Relaxed structures: C2/c PrNbO4(010) on Fd-3m C(111)

2 cells of PrNbO4(010) on 10 of C(111), with [001] along [10-1]; the film is strained by +1.0% and −4.5% in the plane and +0.9% along its normal. The learned potential PET-MAD placed the film on the substrate, for up to three pairs of terminations. DFT then relaxed up to 6 Å on each side of the interface, with the rest of the substrate held and the rest of the film rigid, and the same atoms of each slab alone.

The interface (140 C, 10 H, 16 Nb, 64 O and 16 Pr atoms), relaxed in r2SCAN+rVV10:
246
Lattice="-5.0329 0 0 -1.2582 -10.8966 0 0 0 50.4" pbc="T T F"
H -5.031 -10.17 6.523
H -2.515 -10.17 6.523
H -3.773 -7.991 6.523
H -1.257 -7.991 6.523
H -5.031 -5.812 6.523
H -2.515 -5.812 6.523
H -3.773 -3.632 6.523
H -1.257 -3.632 6.523
H -5.031 -1.453 6.523
H -2.515 -1.453 6.523
C -5.032 -10.171 7.623
C -2.516 -10.171 7.623
C -3.774 -7.991 7.623
C -1.258 -7.991 7.623
C -5.032 -5.812 7.623
C -2.516 -5.812 7.623
C -3.774 -3.633 7.623
C -1.258 -3.633 7.623
C -5.032 -1.453 7.623
C -2.516 -1.453 7.623
C -3.774 -9.444 8.107
C -1.258 -9.444 8.107
C -5.032 -7.265 8.107
C -2.516 -7.265 8.107
C -3.774 -5.086 8.107
C -1.258 -5.086 8.107
C -5.032 -2.906 8.107
C -2.516 -2.906 8.107
C -3.774 -0.727 8.107
C -1.258 -0.727 8.107
C -3.775 -9.444 9.649
C -1.258 -9.444 9.649
C -5.033 -7.265 9.649
C -2.516 -7.265 9.649
C -3.775 -5.085 9.649
C -1.258 -5.085 9.649
C -5.033 -2.906 9.649
C -2.516 -2.906 9.649
C -3.775 -0.727 9.649
C -1.258 -0.727 9.649
C -5.033 -8.718 10.162
C -2.516 -8.718 10.162
C -3.774 -6.538 10.162
C -1.258 -6.538 10.162
C -5.033 -4.359 10.162
C -2.516 -4.359 10.162
C -3.774 -2.18 10.162
C -1.258 -2.18 10.162
C -2.516 0 10.162
C 0 0 10.162
C -5.033 -8.717 11.699
C -2.517 -8.717 11.699
C -3.775 -6.538 11.699
C -1.258 -6.538 11.699
C -5.033 -4.359 11.699
C -2.517 -4.359 11.699
C -3.775 -2.179 11.699
C -1.258 -2.179 11.699
C -2.517 0 11.699
C 0 0 11.699
C -5.033 -10.17 12.213
C -2.517 -10.17 12.213
C -3.775 -7.991 12.213
C -1.258 -7.991 12.213
C -5.033 -5.811 12.213
C -2.517 -5.811 12.213
C -3.775 -3.632 12.213
C -1.258 -3.632 12.213
C -5.033 -1.453 12.213
C -2.517 -1.453 12.213
C -5.033 -10.17 13.754
C -2.517 -10.17 13.754
C -3.775 -7.991 13.754
C -1.258 -7.991 13.754
C -5.033 -5.811 13.754
C -2.517 -5.811 13.754
C -3.775 -3.632 13.754
C -1.258 -3.632 13.754
C -5.033 -1.453 13.754
C -2.517 -1.453 13.754
C -3.775 -9.444 14.268
C -1.258 -9.444 14.268
C -5.033 -7.264 14.268
C -2.517 -7.264 14.268
C -3.775 -5.085 14.268
C -1.258 -5.085 14.268
C -5.033 -2.906 14.268
C -2.517 -2.906 14.268
C -3.775 -0.726 14.268
C -1.258 -0.726 14.268
C -3.775 -9.444 15.809
C -1.258 -9.444 15.809
C -5.033 -7.264 15.809
C -2.517 -7.264 15.809
C -3.775 -5.085 15.809
C -1.258 -5.085 15.809
C -5.033 -2.906 15.809
C -2.517 -2.906 15.809
C -3.775 -0.726 15.809
C -1.258 -0.726 15.809
C -5.033 -8.717 16.322
C -2.517 -8.717 16.322
C -3.775 -6.538 16.322
C -1.258 -6.538 16.322
C -5.033 -4.359 16.322
C -2.517 -4.359 16.322
C -3.775 -2.179 16.322
C -1.258 -2.179 16.322
C -2.517 0 16.322
C 0 0 16.322
C -3.778 -10.894 17.868
C -5.034 -8.715 17.867
C -2.509 -8.725 17.869
C -3.768 -6.533 17.873
C -1.247 -6.534 17.857
C -5.036 -4.356 17.859
C -2.516 -4.358 17.868
C -3.777 -2.184 17.88
C -1.262 -2.179 17.88
C -0.002 -0.004 17.872
C -3.766 -7.992 18.328
C -5.042 -10.165 18.375
C -2.514 -10.178 18.379
C -1.253 -7.986 18.352
C -5.026 -5.802 18.365
C -2.5 -5.803 18.37
C -3.786 -3.644 18.387
C -1.259 -3.64 18.382
C -5.035 -1.461 18.397
C -2.521 -1.444 18.385
C -5.034 -10.141 19.946
C -1.248 -7.973 19.913
C -5.022 -5.824 19.918
C -2.483 -5.817 19.95
C -1.276 -3.648 19.939
C -2.532 -10.176 19.956
C -3.776 -7.99 19.997
C -3.779 -3.641 19.962
C -2.511 -1.453 19.952
C -5.06 -1.449 19.985
C -2.505 -7.261 20.295
C -3.772 -9.431 20.358
C -1.283 -9.409 20.416
C -5.025 -7.258 20.36
C -3.756 -5.124 20.418
C -2.531 -2.913 20.403
C -3.782 -0.708 20.416
C -1.216 -5.091 20.482
C -5.074 -2.944 20.471
C -1.261 -0.718 20.473
O -1.373 -9.252 21.83
O -3.75 -5.309 21.844
O -3.781 -0.644 21.848
O -5.201 -3.064 21.92
Pr -3.331 -7.834 22.555
Pr -2.524 -2.439 22.76
Nb -5.368 -4.98 22.919
Nb -6.091 -10.64 23.182
O -1.567 -6.348 23.509
O -4.754 -9.354 23.87
O -1.107 -0.932 23.934
O -4.028 -3.814 24.008
O -2.272 -9.321 24.425
O -4.156 -6.357 24.367
O -1.503 -3.951 24.36
O -3.621 -0.891 24.517
Nb -2.934 -5.102 25.178
Nb -3.56 -10.545 25.28
Pr -5.735 -7.829 25.578
Pr -5.106 -2.429 25.683
O -1.723 -5.887 26.38
O -4.659 -9.732 26.531
O -3.958 -4.363 26.543
O -1.176 -0.449 26.53
O -2.125 -8.652 27.467
O -4.318 -7.039 27.467
O -1.496 -3.203 27.467
O -3.689 -1.591 27.467
Pr -6.054 -10.57 28.354
Pr -5.425 -5.122 28.354
Nb -3.222 -7.846 28.708
Nb -2.593 -2.397 28.708
O -4.431 -9.104 29.502
O -2.014 -6.588 29.503
O -3.801 -3.655 29.502
O -1.385 -1.14 29.503
O -1.915 -9.105 30.214
O -4.53 -6.587 30.213
O -1.286 -3.656 30.214
O -3.901 -1.139 30.213
Nb -5.738 -7.846 31.005
Nb -5.109 -2.398 31.005
Pr -3.537 -10.571 31.361
Pr -2.907 -5.123 31.361
O -4.641 -8.654 32.247
O -1.799 -7.037 32.25
O -4.012 -3.206 32.247
O -1.17 -1.589 32.25
O -2.116 -9.763 33.21
O -4.327 -5.928 33.21
O -1.487 -4.315 33.21
O -3.698 -0.479 33.21
Pr -3.223 -7.846 34.097
Pr -2.593 -2.398 34.097
Nb -6.053 -10.57 34.451
Nb -5.424 -5.122 34.451
O -4.845 -9.312 35.246
O -1.6 -6.38 35.245
O -4.216 -3.864 35.246
O -0.97 -0.931 35.245
O -2.328 -9.311 35.956
O -4.117 -6.381 35.957
O -1.699 -3.863 35.956
O -3.487 -0.932 35.957
Nb -3.536 -10.57 36.748
Nb -2.907 -5.122 36.748
Pr -5.738 -7.847 37.104
Pr -5.109 -2.398 37.104
O -4.63 -9.761 37.993
O -1.81 -5.93 37.99
O -4.001 -4.313 37.993
O -1.181 -0.482 37.99
O -2.1 -8.641 39.039
O -4.348 -7.048 39.04
O -1.47 -3.193 39.039
O -3.719 -1.6 39.04
Pr -6.051 -10.567 39.881
Pr -5.422 -5.119 39.881
Nb -3.222 -7.843 40.276
Nb -2.593 -2.395 40.276
O -4.451 -9.141 41.012
O -1.991 -6.545 41.011
O -3.822 -3.693 41.012
O -1.362 -1.096 41.011
O -1.994 -9.074 41.814
O -4.446 -6.612 41.815
O -1.365 -3.626 41.814
O -3.817 -1.164 41.815
Nb -5.739 -7.841 42.584
Nb -5.11 -2.393 42.584
Pr -3.538 -10.566 42.881
Pr -2.909 -5.118 42.881
O -4.866 -8.912 43.773
O -1.579 -6.768 43.773
O -4.237 -3.464 43.773
O -0.95 -1.32 43.773

The slab of Fd-3m C(111) alone (140 C and 10 H atoms), relaxed in r2SCAN+rVV10:
150
Lattice="-5.0329 0 0 -1.2582 -10.8966 0 0 0 28" pbc="T T F"
H -5.031 -10.17 7.019
H -2.515 -10.17 7.019
H -3.773 -7.991 7.019
H -1.257 -7.991 7.019
H -5.031 -5.812 7.019
H -2.515 -5.812 7.019
H -3.773 -3.632 7.019
H -1.257 -3.632 7.019
H -5.031 -1.453 7.019
H -2.515 -1.453 7.019
C -5.032 -10.171 8.119
C -2.516 -10.171 8.119
C -3.774 -7.991 8.119
C -1.258 -7.991 8.119
C -5.032 -5.812 8.119
C -2.516 -5.812 8.119
C -3.774 -3.633 8.119
C -1.258 -3.633 8.119
C -5.032 -1.453 8.119
C -2.516 -1.453 8.119
C -3.774 -9.444 8.603
C -1.258 -9.444 8.603
C -5.032 -7.265 8.603
C -2.516 -7.265 8.603
C -3.774 -5.086 8.603
C -1.258 -5.086 8.603
C -5.032 -2.906 8.603
C -2.516 -2.906 8.603
C -3.774 -0.727 8.603
C -1.258 -0.727 8.603
C -3.775 -9.444 10.145
C -1.258 -9.444 10.145
C -5.033 -7.265 10.145
C -2.516 -7.265 10.145
C -3.775 -5.085 10.145
C -1.258 -5.085 10.145
C -5.033 -2.906 10.145
C -2.516 -2.906 10.145
C -3.775 -0.727 10.145
C -1.258 -0.727 10.145
C -5.033 -8.718 10.658
C -2.516 -8.718 10.658
C -3.774 -6.538 10.658
C -1.258 -6.538 10.658
C -5.033 -4.359 10.658
C -2.516 -4.359 10.658
C -3.774 -2.18 10.658
C -1.258 -2.18 10.658
C -2.516 0 10.658
C 0 0 10.658
C -5.033 -8.717 12.195
C -2.517 -8.717 12.195
C -3.775 -6.538 12.195
C -1.258 -6.538 12.195
C -5.033 -4.359 12.195
C -2.517 -4.359 12.195
C -3.775 -2.179 12.195
C -1.258 -2.179 12.195
C -2.517 0 12.195
C 0 0 12.195
C -5.033 -10.17 12.709
C -2.517 -10.17 12.709
C -3.775 -7.991 12.709
C -1.258 -7.991 12.709
C -5.033 -5.811 12.709
C -2.517 -5.811 12.709
C -3.775 -3.632 12.709
C -1.258 -3.632 12.709
C -5.033 -1.453 12.709
C -2.517 -1.453 12.709
C -5.033 -10.17 14.25
C -2.517 -10.17 14.25
C -3.775 -7.991 14.25
C -1.258 -7.991 14.25
C -5.033 -5.811 14.25
C -2.517 -5.811 14.25
C -3.775 -3.632 14.25
C -1.258 -3.632 14.25
C -5.033 -1.453 14.25
C -2.517 -1.453 14.25
C -3.775 -9.444 14.764
C -1.258 -9.444 14.764
C -5.033 -7.264 14.764
C -2.517 -7.264 14.764
C -3.775 -5.085 14.764
C -1.258 -5.085 14.764
C -5.033 -2.906 14.764
C -2.517 -2.906 14.764
C -3.775 -0.726 14.764
C -1.258 -0.726 14.764
C -3.775 -9.444 16.305
C -1.258 -9.444 16.305
C -5.033 -7.264 16.305
C -2.517 -7.264 16.305
C -3.775 -5.085 16.305
C -1.258 -5.085 16.305
C -5.033 -2.906 16.305
C -2.517 -2.906 16.305
C -3.775 -0.726 16.305
C -1.258 -0.726 16.305
C -5.033 -8.717 16.818
C -2.517 -8.717 16.818
C -3.775 -6.538 16.818
C -1.258 -6.538 16.818
C -5.033 -4.359 16.818
C -2.517 -4.359 16.818
C -3.775 -2.179 16.818
C -1.258 -2.179 16.818
C -2.517 0 16.818
C 0 0 16.818
C -5.03 -8.716 18.376
C -2.516 -8.716 18.375
C -3.777 -6.535 18.376
C -1.259 -6.537 18.376
C -5.035 -4.357 18.375
C -2.518 -4.359 18.375
C -3.774 -2.181 18.375
C -1.258 -2.179 18.375
C -5.031 -0.001 18.375
C -2.515 0 18.376
C -5.032 -10.17 18.857
C -2.514 -10.17 18.857
C -3.773 -7.988 18.858
C -1.257 -7.99 18.857
C -5.035 -5.809 18.858
C -2.518 -5.811 18.858
C -3.776 -3.633 18.858
C -1.261 -3.632 18.858
C -5.032 -1.454 18.857
C -2.517 -1.453 18.857
C -5.029 -10.171 20.545
C -2.513 -10.17 20.546
C -3.771 -7.991 20.547
C -1.254 -7.992 20.547
C -5.03 -5.813 20.547
C -2.513 -5.814 20.547
C -3.771 -3.635 20.547
C -1.255 -3.634 20.547
C -5.029 -1.454 20.546
C -2.512 -1.454 20.546
C -3.771 -9.444 20.813
C -1.254 -9.445 20.814
C -5.029 -7.265 20.814
C -2.512 -7.266 20.815
C -3.771 -5.087 20.815
C -1.255 -5.087 20.815
C -5.029 -2.907 20.814
C -2.513 -2.907 20.814
C -3.77 -0.727 20.813
C -1.254 -0.727 20.813

The strained slab of C2/c PrNbO4(010) alone (16 Nb, 64 O and 16 Pr atoms), relaxed in r2SCAN+rVV10:
96
Lattice="-5.0329 0 0 -1.2582 -10.8966 0 0 0 35.84" pbc="T T F"
O -1.758 -9.375 6.924
O -4.389 -6.063 6.924
O -1.129 -3.927 6.924
O -3.76 -0.615 6.924
Pr -3.075 -7.72 7.846
Pr -2.446 -2.272 7.846
Nb -5.906 -10.444 8.098
Nb -5.277 -4.996 8.098
O -4.612 -9.193 8.871
O -1.537 -6.249 8.87
O -3.983 -3.744 8.872
O -0.908 -0.8 8.87
O -2.154 -9.147 9.687
O -3.994 -6.294 9.687
O -1.524 -3.699 9.687
O -3.365 -0.845 9.687
Nb -3.389 -10.445 10.421
Nb -2.76 -4.996 10.422
Pr -5.591 -7.721 10.79
Pr -4.962 -2.273 10.79
O -4.518 -9.642 11.647
O -1.63 -5.799 11.647
O -3.888 -4.194 11.648
O -1.001 -0.351 11.647
O -1.977 -8.527 12.657
O -4.17 -6.914 12.657
O -1.348 -3.079 12.657
O -3.541 -1.466 12.657
Pr -5.906 -10.446 13.544
Pr -5.277 -4.998 13.544
Nb -3.074 -7.721 13.898
Nb -2.445 -2.273 13.898
O -4.282 -8.979 14.692
O -1.866 -6.464 14.693
O -3.653 -3.531 14.692
O -1.237 -1.015 14.693
O -1.767 -8.98 15.404
O -4.382 -6.463 15.403
O -1.137 -3.532 15.404
O -3.753 -1.014 15.403
Nb -5.59 -7.722 16.195
Nb -4.961 -2.273 16.195
Pr -3.389 -10.447 16.551
Pr -2.759 -4.998 16.551
O -4.493 -8.53 17.437
O -1.651 -6.913 17.44
O -3.864 -3.081 17.437
O -1.022 -1.465 17.44
O -1.968 -9.639 18.4
O -4.179 -5.803 18.401
O -1.339 -4.19 18.4
O -3.549 -0.355 18.401
Pr -3.075 -7.722 19.288
Pr -2.445 -2.273 19.288
Nb -5.905 -10.446 19.642
Nb -5.276 -4.997 19.642
O -4.697 -9.188 20.436
O -1.452 -6.255 20.435
O -4.068 -3.739 20.436
O -0.822 -0.807 20.435
O -2.18 -9.187 21.146
O -3.969 -6.256 21.147
O -1.551 -3.739 21.146
O -3.339 -0.808 21.147
Nb -3.388 -10.446 21.939
Nb -2.759 -4.998 21.939
Pr -5.59 -7.722 22.294
Pr -4.961 -2.274 22.294
O -4.482 -9.637 23.183
O -1.662 -5.806 23.18
O -3.853 -4.189 23.183
O -1.033 -0.357 23.18
O -1.952 -8.517 24.229
O -4.2 -6.924 24.23
O -1.322 -3.069 24.229
O -3.571 -1.476 24.23
Pr -5.903 -10.443 25.071
Pr -5.274 -4.994 25.071
Nb -3.074 -7.719 25.466
Nb -2.445 -2.271 25.466
O -4.303 -9.017 26.202
O -1.843 -6.42 26.201
O -3.674 -3.569 26.202
O -1.214 -0.972 26.201
O -1.846 -8.95 27.004
O -4.298 -6.488 27.005
O -1.217 -3.502 27.004
O -3.669 -1.04 27.005
Nb -5.591 -7.717 27.774
Nb -4.962 -2.268 27.774
Pr -3.39 -10.442 28.071
Pr -2.76 -4.994 28.071
O -4.718 -8.788 28.963
O -1.431 -6.644 28.963
O -4.089 -3.34 28.963
O -0.801 -1.196 28.963
